Relaxed surfaces of AgGaS2 (I-42d)

Miller indices refer to the conventional cell with roughly a = 5.8 Å, c = 10.4 Å. A slab's termination, or an adsorbate's site, needn't be the most stable one. Unless it was free, the lattice is the bulk crystal's, which may come from another functional.

A (110) slab (6 Ag, 6 Ga and 12 S atoms), relaxed in r2SCAN:
24
Lattice="6.6002 0 0 -1.5806 6.4082 0 0 0 24.8953" pbc="T T F"
S 2.925 5.662 6.83
S 0.08 2.277 7.513
Ag 2.317 3.497 7.833
Ga 6.198 0.102 7.871
Ag 1.964 6.291 9.064
S -0.534 5.493 9.259
Ga -0.755 3.207 9.409
S 3.7 2.427 9.654
S 0.37 2.503 11.286
Ga 2.549 3.172 11.493
S 2.64 5.465 11.495
Ag -1.573 6.379 11.451
S 3.431 2.261 13.4
Ag -0.783 3.175 13.445
Ga 1.759 6.376 13.402
S -0.42 5.707 13.609
S 2.91 5.631 15.241
Ga 0.035 0.002 15.486
S 0.256 2.289 15.636
Ag 2.755 3.087 15.831
Ga 5.407 3.306 17.024
Ag 3.107 0.293 17.063
S -0.711 5.482 17.382
S 3.716 2.458 18.066

A (101) slab (6 Ag, 6 Ga and 12 S atoms), relaxed in r2SCAN with the first 8 atoms held:
24
Lattice="5.7559 0 0 -2.878 5.9397 0 0 0 28.678" pbc="T T F"
Ag 2.878 3.151 12.235
S 1.213 1.317 12.865
Ag 0 5.423 13.494
S -1.439 3.48 14.321
Ga 0 1.756 14.753
S 1.665 5.863 15.382
Ga 2.878 4.029 16.011
S 1.439 2.305 16.443
S 0.878 3.99 7.596
Ag 2.744 5.363 7.982
Ag 2.619 2.635 8.792
S 1.54 0.389 9.34
Ga 0.079 4.497 9.622
S -1.196 2.708 10.347
Ga -0.007 0.856 10.987
S 1.43 5.081 11.405
Ag 2.903 0.365 17.316
S -1.685 4.49 17.895
Ag 0.14 2.843 18.587
S 4.441 0.817 19.291
Ga 2.904 4.908 19.835
Ga 2.557 1.18 20.411
S 1.631 3.191 20.601
S -1.369 5.489 21.413

A (102) slab (12 Ag, 12 Ga and 24 S atoms), relaxed in r2SCAN:
48
Lattice="5.7559 0 0 0 15.5085 0 0 0 24.3457" pbc="T T F"
S 4.362 2.137 6.861
S 4.678 5.76 7.119
S 3.971 13.423 7.17
S 4.334 9.389 7.565
Ag 5.258 15.483 7.683
Ga 5.405 3.736 7.823
Ag 5.503 11.709 7.936
Ga 5.495 7.594 8.076
Ag 3.101 1.606 8.989
Ag 3.076 5.454 9.084
Ga 2.98 13.385 9.13
S 1.623 7.586 9.223
S 1.3 3.617 9.327
S 1.464 15.15 9.327
Ga 2.923 9.531 9.353
S 1.718 11.423 9.365
S 4.288 13.411 11.06
Ga 0.059 15.103 11.123
S 4.58 1.55 11.162
Ag 0.068 7.371 11.241
Ag 5.708 11.324 11.227
Ga 0.088 3.435 11.276
S 4.4 5.228 11.296
S 4.145 9.273 11.27
Ag 2.946 1.333 13.104
S 1.522 3.476 13.05
Ga 2.965 5.269 13.069
Ag 2.83 12.888 13.119
S 1.267 14.94 13.076
S 1.702 7.154 13.183
Ga 2.937 9.11 13.223
S 1.41 10.802 13.285
S 4.178 5.087 15.019
S 4.342 9.063 15.019
S 4.596 12.79 14.98
Ga 0.045 14.681 14.993
S 4.501 1.118 15.122
Ga 0.102 10.827 15.216
Ag 0.198 3.25 15.261
Ag 0.223 7.098 15.357
Ga 2.617 1.11 16.269
Ag 2.625 12.504 16.409
Ga 2.527 4.968 16.522
Ag 2.38 8.729 16.662
S 1.456 14.824 16.781
S 1.8 2.944 17.227
S 1.093 10.789 17.176
S 1.484 6.567 17.485

A (211) slab (10 Ag, 10 Ga and 20 S atoms), relaxed in r2SCAN with the first 15 atoms held:
40
Lattice="6.6002 0 0 -0.9292 10.4384 0 0 0 27.6335" pbc="T T F"
Ag 4.881 5.108 11.573
S 2.504 5.899 12.081
Ag 4.09 1.364 12.197
S 1.714 2.28 12.411
Ga 2.371 8.058 12.822
S 0.192 8.742 12.938
Ga 1.581 4.314 13.447
S 6.002 4.873 13.857
Ag 0.79 0.57 14.071
S 5.014 1.361 14.58
Ag 5.671 7.265 14.696
S 3.295 8.181 14.91
Ga 4.881 3.521 15.32
S 2.702 4.205 15.436
Ga 3.161 10.215 15.945
S 3.95 0.983 7.083
Ag 5.991 0.207 7.972
Ga 3.725 2.417 8.718
S 1.762 3.474 8.828
Ag 2.54 10.04 9.192
S 5.558 6.807 9.685
S 0.056 10.354 9.685
Ag 1.012 5.607 10.093
Ga 0.738 2.117 10.341
S 5.148 2.854 10.408
Ga 5.683 8.596 10.94
S 3.533 9.384 11.373
S 1.916 0.422 16.378
Ag 2.588 6.453 16.684
S 0.111 7.185 17.043
Ga -0.399 9.31 17.191
S 5.941 3.671 17.326
Ag 1.796 2.817 17.498
S 4.239 10.018 17.943
Ga 5.688 5.625 18.545
Ag 4.585 2.012 18.599
S 3.596 6.346 18.975
Ga 2.231 4.691 19.659
S 2.587 2.555 19.863
S 0.315 5.529 20.384
